Relaxed structures from a DFT study of the C11b MoSi2(110) / 2.8 O atoms per nm² / C11b MoSi2(110) junction

They can include metastable forms and reference structures, such as a clean host or a free molecule. Learned potentials proposed many of the starting structures, and made any amorphous part.

One of the parted halves (20 Mo and 40 Si atoms), relaxed in r2SCAN with the first 24 atoms held:
60
Lattice="9.0348 0 0 4.4962 7.8366 0 0 0 34" pbc="T T F"
Si 1.114 0.645 6.5
Si 5.632 0.645 6.5
Mo 3.383 1.959 6.5
Mo 7.9 1.959 6.5
Si 5.651 3.273 6.5
Si 10.169 3.273 6.5
Si 3.362 4.564 6.5
Si 7.88 4.564 6.5
Mo 5.631 5.877 6.5
Mo 10.148 5.877 6.5
Si 7.899 7.191 6.5
Si 12.417 7.191 6.5
Mo 0 0 8.764
Mo 4.517 0 8.764
Si 2.268 1.314 8.764
Si 6.786 1.314 8.764
Si 4.497 2.604 8.764
Si 9.014 2.604 8.764
Mo 2.248 3.918 8.764
Mo 6.765 3.918 8.764
Si 4.517 5.232 8.764
Si 9.034 5.232 8.764
Si 6.745 6.523 8.764
Si 11.262 6.523 8.764
Si 1.12 0.65 11.03
Si 5.637 0.65 11.03
Mo 3.382 1.96 11.016
Mo 7.899 1.96 11.016
Si 5.644 3.27 11.03
Si 10.161 3.27 11.03
Si 3.368 4.568 11.03
Si 7.885 4.568 11.03
Mo 5.63 5.878 11.016
Mo 10.147 5.878 11.016
Si 7.892 7.188 11.031
Si 12.409 7.188 11.03
Mo 4.516 0.002 13.265
Mo 9.033 0.002 13.265
Si 2.27 1.318 13.31
Si 6.787 1.317 13.311
Si 4.492 2.605 13.311
Si 9.009 2.604 13.31
Mo 6.763 3.92 13.266
Mo 11.281 3.92 13.265
Si 4.518 5.236 13.31
Si 9.035 5.236 13.31
Si 6.74 6.523 13.31
Si 11.257 6.523 13.311
Si 1.099 0.64 15.546
Si 5.616 0.64 15.547
Mo 3.38 1.961 15.459
Mo 7.897 1.961 15.459
Si 5.662 3.283 15.546
Si 10.179 3.283 15.546
Si 3.347 4.558 15.546
Si 7.865 4.558 15.546
Mo 5.628 5.88 15.458
Mo 10.146 5.88 15.459
Si 7.91 7.201 15.546
Si 12.427 7.201 15.546

One of the parted halves (20 Mo, 2 O and 40 Si atoms), relaxed in r2SCAN with the first 24 atoms held:
62
Lattice="9.0348 0 0 4.4962 7.8366 0 0 0 34" pbc="T T F"
Si 1.306 0.474 24.74
Si 5.823 0.474 24.74
Mo 3.574 1.788 24.74
Mo 8.092 1.788 24.74
Si 5.843 3.102 24.74
Si 10.36 3.102 24.74
Si 3.554 4.392 24.74
Si 8.071 4.392 24.74
Mo 5.823 5.706 24.74
Mo 10.34 5.706 24.74
Si 8.091 7.02 24.74
Si 12.608 7.02 24.74
Si 2.46 1.142 27.004
Si 6.978 1.142 27.004
Si 4.689 2.433 27.004
Si 9.206 2.433 27.004
Mo 2.44 3.747 27.004
Mo 6.957 3.747 27.004
Si 4.708 5.061 27.004
Si 9.226 5.061 27.004
Si 6.937 6.351 27.004
Si 11.454 6.351 27.004
Mo 4.688 7.665 27.004
Mo 9.205 7.665 27.004
O 5.689 5.919 16.783
O 10.179 5.983 16.776
Si 9.207 5.039 17.944
Si 11.489 6.347 17.937
Si 6.973 6.352 17.949
Si 2.472 1.114 17.993
Si 6.986 1.118 17.994
Si 4.721 2.396 17.991
Si 9.236 2.401 17.997
Mo 2.507 3.676 18.044
Mo 7.024 3.683 18.036
Si 4.678 5.041 17.959
Mo 4.656 7.68 18.043
Mo 9.175 7.679 18.046
Si 1.292 0.482 20.194
Si 5.809 0.483 20.195
Si 5.855 3.099 20.191
Si 10.371 3.099 20.194
Si 3.549 4.38 20.213
Si 8.067 4.381 20.207
Mo 5.819 5.708 20.184
Mo 10.337 5.71 20.183
Si 8.087 7.044 20.212
Si 12.603 7.044 20.208
Mo 3.57 1.796 20.26
Mo 8.088 1.795 20.26
Si 2.453 1.141 22.476
Si 6.971 1.141 22.476
Si 4.696 2.437 22.476
Si 9.213 2.437 22.476
Mo 2.438 3.757 22.486
Mo 6.955 3.757 22.486
Si 4.706 5.059 22.473
Si 9.224 5.059 22.472
Si 6.939 6.353 22.473
Si 11.456 6.353 22.473
Mo 4.69 7.656 22.484
Mo 9.208 7.656 22.484

One of the parted halves (20 Mo, 2 O and 40 Si atoms), relaxed in r2SCAN with the first 24 atoms held:
62
Lattice="9.0348 0 0 4.4962 7.8366 0 0 0 34" pbc="T T F"
Si 1.114 0.645 6.5
Si 5.632 0.645 6.5
Mo 3.383 1.959 6.5
Mo 7.9 1.959 6.5
Si 5.651 3.273 6.5
Si 10.169 3.273 6.5
Si 3.362 4.564 6.5
Si 7.88 4.564 6.5
Mo 5.631 5.877 6.5
Mo 10.148 5.877 6.5
Si 7.899 7.191 6.5
Si 12.417 7.191 6.5
Mo 0 0 8.764
Mo 4.517 0 8.764
Si 2.268 1.314 8.764
Si 6.786 1.314 8.764
Si 4.497 2.604 8.764
Si 9.014 2.604 8.764
Mo 2.248 3.918 8.764
Mo 6.765 3.918 8.764
Si 4.517 5.232 8.764
Si 9.034 5.232 8.764
Si 6.745 6.523 8.764
Si 11.262 6.523 8.764
Si 1.121 0.649 11.028
Si 5.638 0.648 11.028
Mo 3.381 1.969 11.018
Mo 7.898 1.968 11.018
Si 5.649 3.27 11.032
Si 10.167 3.271 11.031
Si 3.364 4.565 11.03
Si 7.882 4.565 11.031
Mo 5.633 5.867 11.02
Mo 10.15 5.867 11.02
Si 7.892 7.189 11.028
Si 12.409 7.189 11.028
Mo 4.513 0.008 13.244
Mo 9.03 0.008 13.244
Si 2.28 1.311 13.312
Si 6.797 1.311 13.309
Si 4.493 2.593 13.297
Si 9.01 2.593 13.292
Mo 6.761 3.922 13.321
Mo 11.279 3.921 13.32
Si 4.511 5.256 13.293
Si 9.027 5.256 13.296
Si 6.73 6.532 13.308
Si 11.248 6.531 13.309
Si 1.147 0.608 15.51
Si 5.662 0.612 15.505
Mo 3.45 1.892 15.467
Mo 7.968 1.887 15.46
Si 10.142 3.252 15.549
Mo 5.6 5.891 15.459
Mo 10.116 5.893 15.46
Si 7.908 7.165 15.507
Si 12.428 7.162 15.509
Si 5.634 3.249 15.561
Si 3.398 4.561 15.558
Si 7.913 4.556 15.568
O 11.137 4.148 16.723
O 6.601 4.199 16.728

One of the parted halves (20 Mo and 40 Si atoms), relaxed in r2SCAN with the first 24 atoms held:
60
Lattice="9.0348 0 0 4.4962 7.8366 0 0 0 34" pbc="T T F"
Si 1.306 0.474 24.74
Si 5.823 0.474 24.74
Mo 3.574 1.788 24.74
Mo 8.092 1.788 24.74
Si 5.843 3.102 24.74
Si 10.36 3.102 24.74
Si 3.554 4.392 24.74
Si 8.071 4.392 24.74
Mo 5.823 5.706 24.74
Mo 10.34 5.706 24.74
Si 8.091 7.02 24.74
Si 12.608 7.02 24.74
Si 2.46 1.142 27.004
Si 6.978 1.142 27.004
Si 4.689 2.433 27.004
Si 9.206 2.433 27.004
Mo 2.44 3.747 27.004
Mo 6.957 3.747 27.004
Si 4.708 5.061 27.004
Si 9.226 5.061 27.004
Si 6.937 6.351 27.004
Si 11.454 6.351 27.004
Mo 4.688 7.665 27.004
Mo 9.205 7.665 27.004
Si 2.475 1.15 17.957
Si 6.992 1.15 17.957
Si 4.676 2.425 17.956
Si 9.195 2.426 17.957
Mo 2.441 3.748 18.045
Mo 6.959 3.747 18.045
Si 4.723 5.068 17.957
Si 9.239 5.067 17.958
Si 6.925 6.344 17.957
Si 11.443 6.344 17.958
Mo 4.689 7.666 18.045
Mo 9.207 7.664 18.045
Si 1.304 0.472 20.193
Si 5.821 0.472 20.193
Mo 3.575 1.788 20.238
Mo 8.092 1.788 20.238
Si 5.847 3.104 20.193
Si 10.364 3.104 20.193
Si 3.552 4.391 20.193
Si 8.069 4.391 20.193
Mo 5.823 5.707 20.238
Mo 10.341 5.706 20.239
Si 8.095 7.022 20.193
Si 12.612 7.022 20.193
Si 2.454 1.139 22.473
Si 6.971 1.139 22.473
Si 4.695 2.437 22.473
Si 9.213 2.437 22.473
Mo 2.44 3.747 22.488
Mo 6.957 3.747 22.488
Si 4.702 5.057 22.473
Si 9.22 5.057 22.473
Si 6.944 6.355 22.473
Si 11.461 6.355 22.473
Mo 4.688 7.665 22.488
Mo 9.206 7.665 22.488
